Relaxed crystal structures

RbNa8Ga3P6 (Pnma), relaxed in r2SCAN:
{"group": "Pnma", "cell": {"a": 22.244, "b": 4.661, "c": 16.343}, "sites": [["Rb", "4c", 0.0007, 0.25, 0.1918], ["Na", "4c", 0.0405, 0.25, 0.4434], ["Na", "4c", 0.052, 0.25, 0.9675], ["Na", "4c", 0.0565, 0.25, 0.6492], ["Na", "4c", 0.1806, 0.25, 0.0787], ["Na", "4c", 0.1811, 0.25, 0.3074], ["Na", "4c", 0.1913, 0.25, 0.5425], ["Na", "4c", 0.3369, 0.25, 0.2007], ["Na", "4c", 0.3399, 0.25, 0.419], ["Ga", "4c", 0.2162, 0.25, 0.809], ["Ga", "4c", 0.3643, 0.25, 0.9309], ["Ga", "4c", 0.3726, 0.25, 0.6903], ["P", "4c", 0.1156, 0.25, 0.808], ["P", "4c", 0.2613, 0.25, 0.9355], ["P", "4c", 0.268, 0.25, 0.6868], ["P", "4c", 0.4103, 0.25, 0.0539], ["P", "4c", 0.4164, 0.25, 0.5659], ["P", "4c", 0.4234, 0.25, 0.8153]]}

Li4Cd3ZnP4 (P-43m), relaxed in r2SCAN:
{"group": "P-43m", "cell": {"a": 5.996}, "sites": [["Zn", "1a", 0, 0, 0], ["Cd", "3c", 0, 0.5, 0.5], ["Li", "1b", 0.5, 0.5, 0.5], ["Li", "3d", 0.5, 0, 0], ["P", "4e", 0.2401, 0.2401, 0.2401]]}

Li2CdZnP2 (P-4m2), relaxed in r2SCAN:
{"group": "P-4m2", "cell": {"a": 4.169, "c": 5.909}, "sites": [["Zn", "1a", 0, 0, 0], ["Cd", "1c", 0.5, 0.5, 0.5], ["Li", "1b", 0.5, 0.5, 0], ["Li", "1d", 0, 0, 0.5], ["P", "2g", 0, 0.5, 0.2317]]}

Li4Cd3ZnP4 (I-42m), relaxed in r2SCAN:
{"group": "I-42m", "cell": {"a": 5.996, "c": 11.984}, "sites": [["Zn", "2a", 0, 0, 0], ["Cd", "2b", 0, 0, 0.5], ["Cd", "4d", 0, 0.5, 0.25], ["Li", "4c", 0, 0.5, 0], ["Li", "4e", 0, 0, 0.2508], ["P", "8i", 0.2385, 0.2385, 0.12]]}

Li4Cd3ZnP4 (Pmn21), relaxed in r2SCAN:
{"group": "Pmn2_1", "cell": {"a": 8.382, "b": 7.244, "c": 7.046}, "sites": [["Zn", "2a", 0, 0.833, 0], ["Cd", "2a", 0, 0.1606, 0.508], ["Cd", "4b", 0.2553, 0.3314, 0.0081], ["P", "2a", 0, 0.8301, 0.3482], ["P", "2a", 0, 0.1521, 0.8818], ["P", "4b", 0.26, 0.3265, 0.3805], ["Li", "2a", 0, 0.4929, 0.2547], ["Li", "2a", 0, 0.4917, 0.7741], ["Li", "4b", 0.2485, -0.0016, 0.2557]]}

LiCdP (P63mc), relaxed in r2SCAN:
{"group": "P6_3mc", "cell": {"a": 4.245, "c": 7.256}, "sites": [["Li", "2a", 0, 0, 0.26], ["Cd", "2b", "1/3", "2/3", -0.0044], ["P", "2b", "1/3", "2/3", 0.3563]]}

Li4Cd3ZnP4 (P-4m2), relaxed in r2SCAN:
{"group": "P-4m2", "cell": {"a": 4.238, "c": 12.01}, "sites": [["Zn", "1a", 0, 0, 0], ["Cd", "2f", 0.5, 0.5, 0.2438], ["Cd", "1d", 0, 0, 0.5], ["Li", "1b", 0.5, 0.5, 0], ["Li", "2e", 0, 0, 0.244], ["Li", "1c", 0.5, 0.5, 0.5], ["P", "2g", 0, 0.5, 0.1129], ["P", "2g", 0, 0.5, 0.6282]]}
